Relaxed structures: Mg3AlGaO6

In Mg3AlGaO6, every O atom was replaced by S or Se. Each began in the structure of Mg3AlGaO6, and the atoms and the lattice relaxed within its symmetry.

Mg3AlGaO6 (R3m), relaxed in OFR2 (VASP):
{"group": "R3m", "cell": {"a": 3.18, "c": 40.619}, "sites": [["Al", "3a", 0, 0, 0.2585], ["Ga", "3a", 0, 0, 0.393], ["Mg", "3a", 0, 0, 0.1235], ["Mg", "3a", 0, 0, 0.5212], ["Mg", "3a", 0, 0, 0.9958], ["O", "3a", 0, 0, 0.0597], ["O", "3a", 0, 0, 0.1718], ["O", "3a", 0, 0, 0.3442], ["O", "3a", 0, 0, 0.4419], ["O", "3a", 0, 0, 0.5697], ["O", "3a", 0, 0, 0.9475]]}

Mg3AlGaO6 (R3m), relaxed in BLYP (SIESTA):
{"group": "R3m", "cell": {"a": 3.266, "c": 41.529}, "sites": [["Al", "3a", 0, 0, 0.7415], ["Ga", "3a", 0, 0, 0.607], ["Mg", "3a", 0, 0, 0.004], ["Mg", "3a", 0, 0, 0.479], ["Mg", "3a", 0, 0, 0.8767], ["O", "3a", 0, 0, 0.0524], ["O", "3a", 0, 0, 0.4304], ["O", "3a", 0, 0, 0.558], ["O", "3a", 0, 0, 0.6558], ["O", "3a", 0, 0, 0.8283], ["O", "3a", 0, 0, 0.9401]]}

Mg3AlGaS6 (R3m), unstable to distortion according to a learned potential, relaxed in PBEsol (our DFT code):
{"group": "R3m", "cell": {"a": 3.852, "c": 53.269}, "sites": [["Al", "3a", 0, 0, 0.2573], ["Ga", "3a", 0, 0, 0.388], ["Mg", "3a", 0, 0, 0.126], ["Mg", "3a", 0, 0, 0.5218], ["Mg", "3a", 0, 0, 0.9925], ["S", "3a", 0, 0, 0.066], ["S", "3a", 0, 0, 0.1727], ["S", "3a", 0, 0, 0.3434], ["S", "3a", 0, 0, 0.4431], ["S", "3a", 0, 0, 0.5689], ["S", "3a", 0, 0, 0.9471]]}

Mg3AlGaS6 (R3m), unstable to distortion according to a learned potential, relaxed in OFR2 (VASP):
{"group": "R3m", "cell": {"a": 3.828, "c": 53.534}, "sites": [["Al", "3a", 0, 0, 0.7429], ["Ga", "3a", 0, 0, 0.613], ["Mg", "3a", 0, 0, 0.0081], ["Mg", "3a", 0, 0, 0.478], ["Mg", "3a", 0, 0, 0.8731], ["S", "3a", 0, 0, 0.0528], ["S", "3a", 0, 0, 0.4313], ["S", "3a", 0, 0, 0.556], ["S", "3a", 0, 0, 0.6571], ["S", "3a", 0, 0, 0.8268], ["S", "3a", 0, 0, 0.9343]]}

Mg3AlGaS6 (R3m), unstable to distortion according to a learned potential, relaxed in BLYP (SIESTA):
{"group": "R3m", "cell": {"a": 3.959, "c": 55.569}, "sites": [["Al", "3a", 0, 0, 0.7432], ["Ga", "3a", 0, 0, 0.6146], ["Mg", "3a", 0, 0, 0.0091], ["Mg", "3a", 0, 0, 0.4778], ["Mg", "3a", 0, 0, 0.8721], ["S", "3a", 0, 0, 0.0531], ["S", "3a", 0, 0, 0.4312], ["S", "3a", 0, 0, 0.5537], ["S", "3a", 0, 0, 0.6586], ["S", "3a", 0, 0, 0.8256], ["S", "3a", 0, 0, 0.9342]]}

Mg3AlGaSe6 (R3m), relaxed in PBEsol (our DFT code):
{"group": "R3m", "cell": {"a": 3.987, "c": 57.977}, "sites": [["Al", "3a", 0, 0, 0.7427], ["Ga", "3a", 0, 0, 0.5984], ["Mg", "3a", 0, 0, 0.0088], ["Mg", "3a", 0, 0, 0.476], ["Mg", "3a", 0, 0, 0.871], ["Se", "3a", 0, 0, 0.0544], ["Se", "3a", 0, 0, 0.4324], ["Se", "3a", 0, 0, 0.5558], ["Se", "3a", 0, 0, 0.6585], ["Se", "3a", 0, 0, 0.8278], ["Se", "3a", 0, 0, 0.9476]]}

Mg3AlGaSe6 (R3m), relaxed in OFR2 (VASP):
{"group": "R3m", "cell": {"a": 3.973, "c": 57.875}, "sites": [["Al", "3a", 0, 0, 0.7428], ["Ga", "3a", 0, 0, 0.5979], ["Mg", "3a", 0, 0, 0.0091], ["Mg", "3a", 0, 0, 0.4761], ["Mg", "3a", 0, 0, 0.8708], ["Se", "3a", 0, 0, 0.0546], ["Se", "3a", 0, 0, 0.4328], ["Se", "3a", 0, 0, 0.5554], ["Se", "3a", 0, 0, 0.6591], ["Se", "3a", 0, 0, 0.8277], ["Se", "3a", 0, 0, 0.9471]]}

Mg3AlGaSe6 (R3m), relaxed in BLYP (SIESTA):
{"group": "R3m", "cell": {"a": 4.141, "c": 59.754}, "sites": [["Al", "3a", 0, 0, 0.7434], ["Ga", "3a", 0, 0, 0.597], ["Mg", "3a", 0, 0, 0.0097], ["Mg", "3a", 0, 0, 0.4764], ["Mg", "3a", 0, 0, 0.8701], ["Se", "3a", 0, 0, 0.0553], ["Se", "3a", 0, 0, 0.4333], ["Se", "3a", 0, 0, 0.5538], ["Se", "3a", 0, 0, 0.6608], ["Se", "3a", 0, 0, 0.8272], ["Se", "3a", 0, 0, 0.9461]]}
